Relaxed point defects in GaAlN2 (R3m)

Each is one defect in a periodic cell, named by the atoms that it adds and removes. Nearby atoms may have rearranged, and its site needn't be the most stable one. Unless it was free, the lattice is the bulk crystal's, which may come from another functional.

F in place of one N atom (Al24FGa24N47, charge +2), relaxed in r2SCAN:
96
Lattice="-9.4061 -5.4306 0 -9.4061 5.4306 0 3.1354 -3.6204 -10.2439" pbc="T T T"
Ga -4.69 -6.324 -10.242
Ga -12.528 -3.61 -10.241
Ga -9.407 -3.619 -10.241
Ga -6.272 -3.622 -10.234
Ga -3.137 -3.617 -10.241
Ga -10.972 -0.901 -10.236
Ga -4.705 -0.92 -10.242
Ga -1.574 -0.901 -10.238
N -7.829 -6.333 -8.291
N -4.715 -6.332 -8.29
N -12.548 -3.628 -8.29
N -9.407 -3.619 -8.292
N -6.273 -3.617 -8.286
N -3.138 -3.617 -8.292
N 0.003 -3.626 -8.292
N -10.977 -0.903 -8.287
N -7.848 -0.894 -8.291
N -4.699 -0.893 -8.291
N -1.568 -0.904 -8.289
F -6.268 1.806 -8.282
Ga -9.424 -5.413 -7.608
Ga -6.273 -5.414 -7.599
Ga -3.12 -5.411 -7.605
Ga -10.953 -2.708 -7.607
Ga -7.846 -2.736 -7.607
Ga -4.7 -2.734 -7.607
Ga -1.592 -2.707 -7.608
Ga -9.42 -0.003 -7.601
Ga -3.124 -0.007 -7.6
Ga -13.915 -2.6 -7.527
Ga 1.368 -2.6 -7.526
Ga -6.273 -0.221 -7.528
N -9.406 -5.429 -5.654
N -6.272 -5.428 -5.652
N -10.975 -2.712 -5.653
N -7.84 -2.711 -5.653
N -4.706 -2.712 -5.654
N -1.568 -2.713 -5.654
N -12.544 0.002 -5.652
N -9.408 0.004 -5.654
N -3.136 0.002 -5.653
N -14.114 -2.716 -5.65
N -6.272 0.008 -5.649
N -7.835 2.716 -5.648
Al -10.975 -4.522 -5.051
Al -7.84 -4.522 -5.051
Al -3.14 -1.81 -5.051
Al -4.704 -4.523 -5.046
Al -15.675 -1.794 -5.044
Al -12.521 -1.795 -5.028
Al -9.407 -1.805 -5.05
Al -6.272 -1.831 -5.029
Al -0.023 -1.796 -5.033
Al -10.976 0.909 -5.046
Al -7.853 0.899 -5.041
Al -4.691 0.899 -5.04
N -10.974 -4.523 -3.158
N -7.841 -4.522 -3.157
N -15.673 -1.811 -3.164
N -12.542 -1.807 -3.153
N -9.408 -1.801 -3.161
N -6.274 -1.806 -3.153
N -3.142 -1.81 -3.161
N -14.111 0.907 -3.158
N -10.976 0.909 -3.158
N -7.839 0.91 -3.162
N -4.705 0.907 -3.162
N -9.407 3.625 -3.152
Al -9.408 -3.602 -2.575
Al -17.232 -0.908 -2.573
Al -1.585 -0.908 -2.571
Al -12.545 -3.617 -2.549
Al -6.269 -3.619 -2.547
Al -14.108 -0.9 -2.547
Al -10.974 -0.898 -2.545
Al -7.84 -0.9 -2.546
Al -4.706 -0.903 -2.547
Al -12.545 1.81 -2.549
Al -9.409 1.808 -2.548
Al -6.27 1.81 -2.549
N -12.545 -3.618 -0.666
N -9.408 -3.604 -0.665
N -6.272 -3.618 -0.664
N -17.235 -0.909 -0.665
N -14.113 -0.902 -0.665
N -10.974 -0.903 -0.664
N -7.84 -0.903 -0.665
N -4.704 -0.902 -0.665
N -1.581 -0.909 -0.663
N -12.543 1.813 -0.665
N -9.408 1.811 -0.665
N -6.274 1.814 -0.667
Ga -9.408 -5.428 -0.25
Ga -10.991 -2.704 0.001
Ga -3.153 0.011 0
Ga -10.976 2.7 0.001

F in place of one N atom (Al24FGa24N47), loosely relaxed in r2SCAN:
96
Lattice="-9.4061 -5.4306 0 -9.4061 5.4306 0 3.1354 -3.6204 -10.2439" pbc="T T T"
Ga -7.854 -6.323 -10.211
Ga -4.702 -6.325 -10.208
Ga -12.574 -3.606 -10.203
Ga -9.424 -3.617 -10.22
Ga -6.277 -3.608 -10.22
Ga -3.13 -3.621 -10.22
Ga 0.016 -3.604 -10.204
Ga -10.98 -0.9 -10.219
Ga -7.851 -0.907 -10.234
Ga -4.704 -0.907 -10.232
Ga -1.579 -0.897 -10.219
F -6.267 1.125 -8.858
N -7.857 -6.278 -8.282
N -4.697 -6.281 -8.278
N -12.693 -3.586 -8.251
N -9.477 -3.616 -8.276
N -6.28 -3.6 -8.276
N -3.081 -3.624 -8.275
N 0.139 -3.582 -8.252
N -7.875 -0.955 -8.279
N -4.68 -0.959 -8.277
N -10.967 -0.892 -8.276
N -1.588 -0.892 -8.277
Ga -9.431 -5.425 -7.606
Ga -6.277 -5.409 -7.606
Ga -3.125 -5.43 -7.596
Ga -7.89 -2.759 -7.604
Ga -4.669 -2.764 -7.606
Ga -11.061 -2.704 -7.606
Ga -1.498 -2.707 -7.612
Ga -9.395 0.023 -7.603
Ga -3.159 0.019 -7.604
Ga -14.344 -2.652 -7.532
Ga 1.797 -2.647 -7.535
Ga -6.277 -0.264 -7.53
N -1.572 -2.71 -5.652
N -9.421 -5.422 -5.645
N -6.278 -5.429 -5.64
N -14.085 -2.705 -5.564
N -10.984 -2.705 -5.644
N -7.851 -2.714 -5.642
N -4.715 -2.725 -5.647
N -12.54 0.007 -5.633
N -9.407 0.01 -5.644
N -6.276 -0.006 -5.633
N -3.145 0 -5.645
N -7.86 2.733 -5.564
Al -10.987 -4.514 -5.059
Al -7.848 -4.528 -5.055
Al -9.417 -1.797 -5.057
Al -3.148 -1.816 -5.069
Al -4.709 -4.535 -5.04
Al -15.67 -1.814 -5.033
Al -12.538 -1.799 -5.02
Al -6.278 -1.835 -5.023
Al -0.014 -1.802 -5.049
Al -10.975 0.915 -5.046
Al -7.854 0.925 -5.033
Al -4.695 0.918 -5.032
N -10.983 -4.515 -3.165
N -7.848 -4.519 -3.162
N -15.659 -1.816 -3.151
N -9.412 -1.79 -3.162
N -3.165 -1.822 -3.183
N -10.978 0.917 -3.152
N -9.422 3.633 -3.158
N -12.537 -1.797 -3.124
N -6.28 -1.811 -3.139
N -14.121 0.904 -3.147
N -7.84 0.908 -3.142
N -4.706 0.898 -3.141
Al -9.415 -3.59 -2.582
Al -17.221 -0.92 -2.607
Al -1.613 -0.915 -2.61
Al -12.549 -3.613 -2.534
Al -6.279 -3.623 -2.533
Al -14.114 -0.901 -2.524
Al -10.977 -0.889 -2.532
Al -7.845 -0.896 -2.534
Al -4.707 -0.906 -2.532
Al -12.553 1.81 -2.546
Al -9.411 1.822 -2.543
Al -6.27 1.81 -2.537
N -12.548 -3.611 -0.654
N -9.414 -3.602 -0.684
N -6.282 -3.613 -0.655
N -17.206 -0.928 -0.745
N -10.979 -0.892 -0.653
N -7.846 -0.897 -0.655
N -1.626 -0.927 -0.747
N -12.554 1.812 -0.665
N -9.412 1.824 -0.661
N -6.272 1.808 -0.658
N -14.134 -0.893 -0.64
N -4.691 -0.898 -0.647
Ga -9.415 -5.461 -0.377

F in place of one N atom (Al24FGa24N47, charge +1, atomic moments summing to 0.6 μB), loosely relaxed in r2SCAN:
96
Lattice="-9.4061 -5.4306 0 -9.4061 5.4306 0 3.1354 -3.6204 -10.2439" pbc="T T T"
Ga -7.859 -6.331 -10.231
Ga -4.696 -6.331 -10.231
Ga -12.551 -3.611 -10.221
Ga -9.417 -3.623 -10.231
Ga -6.276 -3.624 -10.225
Ga -3.134 -3.623 -10.232
Ga -0.002 -3.61 -10.22
Ga -10.978 -0.904 -10.228
Ga -7.849 -0.922 -10.242
Ga -4.709 -0.921 -10.238
Ga -1.579 -0.903 -10.227
F -6.27 1.506 -8.585
N -7.856 -6.303 -8.29
N -4.698 -6.301 -8.291
N -12.608 -3.6 -8.267
N -9.443 -3.616 -8.286
N -6.278 -3.617 -8.28
N -3.112 -3.616 -8.287
N 0.055 -3.601 -8.267
N -10.971 -0.894 -8.282
N -7.861 -0.927 -8.289
N -4.696 -0.925 -8.287
N -1.586 -0.896 -8.282
Ga -9.438 -5.415 -7.607
Ga -6.276 -5.427 -7.604
Ga -3.118 -5.412 -7.604
Ga -7.867 -2.752 -7.608
Ga -4.688 -2.752 -7.61
Ga -10.998 -2.7 -7.606
Ga -1.556 -2.705 -7.607
Ga -9.407 0.009 -7.601
Ga -3.149 0.011 -7.601
Ga -14.091 -2.614 -7.516
Ga 1.544 -2.619 -7.52
Ga -6.28 -0.244 -7.535
N -7.845 -2.717 -5.651
N -4.716 -2.722 -5.654
N -1.576 -2.715 -5.651
N -9.417 -5.431 -5.648
N -6.279 -5.435 -5.649
N -14.09 -2.716 -5.59
N -10.98 -2.713 -5.648
N -12.545 -0.001 -5.646
N -9.412 0 -5.649
N -6.277 -0.003 -5.644
N -3.142 -0.005 -5.649
N -7.865 2.717 -5.592
Al -10.983 -4.523 -5.051
Al -7.846 -4.529 -5.052
Al -9.412 -1.808 -5.053
Al -3.15 -1.819 -5.06
Al -4.71 -4.533 -5.047
Al -15.677 -1.811 -5.048
Al -12.524 -1.8 -5.017
Al -6.278 -1.836 -5.027
Al -0.03 -1.803 -5.03
Al -10.98 0.908 -5.047
Al -7.859 0.901 -5.035
Al -4.693 0.898 -5.034
N -10.981 -4.526 -3.158
N -7.848 -4.528 -3.159
N -15.669 -1.82 -3.162
N -9.412 -1.8 -3.163
N -3.158 -1.821 -3.173
N -14.119 0.899 -3.157
N -10.979 0.907 -3.156
N -7.842 0.903 -3.152
N -4.71 0.897 -3.151
N -12.541 -1.806 -3.135
N -6.279 -1.813 -3.147
N -9.419 3.626 -3.148
Al -9.414 -3.6 -2.577
Al -17.227 -0.92 -2.587
Al -1.605 -0.918 -2.585
Al -12.553 1.804 -2.551
Al -12.55 -3.621 -2.543
Al -6.276 -3.626 -2.545
Al -14.114 -0.906 -2.538
Al -10.977 -0.898 -2.539
Al -7.844 -0.904 -2.542
Al -4.71 -0.909 -2.539
Al -9.413 1.809 -2.548
Al -6.273 1.805 -2.544
N -12.551 -3.62 -0.662
N -9.413 -3.612 -0.676
N -6.277 -3.621 -0.664
N -17.225 -0.924 -0.701
N -14.126 -0.903 -0.654
N -10.978 -0.904 -0.659
N -7.844 -0.905 -0.662
N -4.697 -0.903 -0.657
N -1.601 -0.923 -0.699
N -12.551 1.807 -0.669
N -9.412 1.808 -0.665
N -6.277 1.808 -0.663
Ga -9.412 -5.453 -0.298
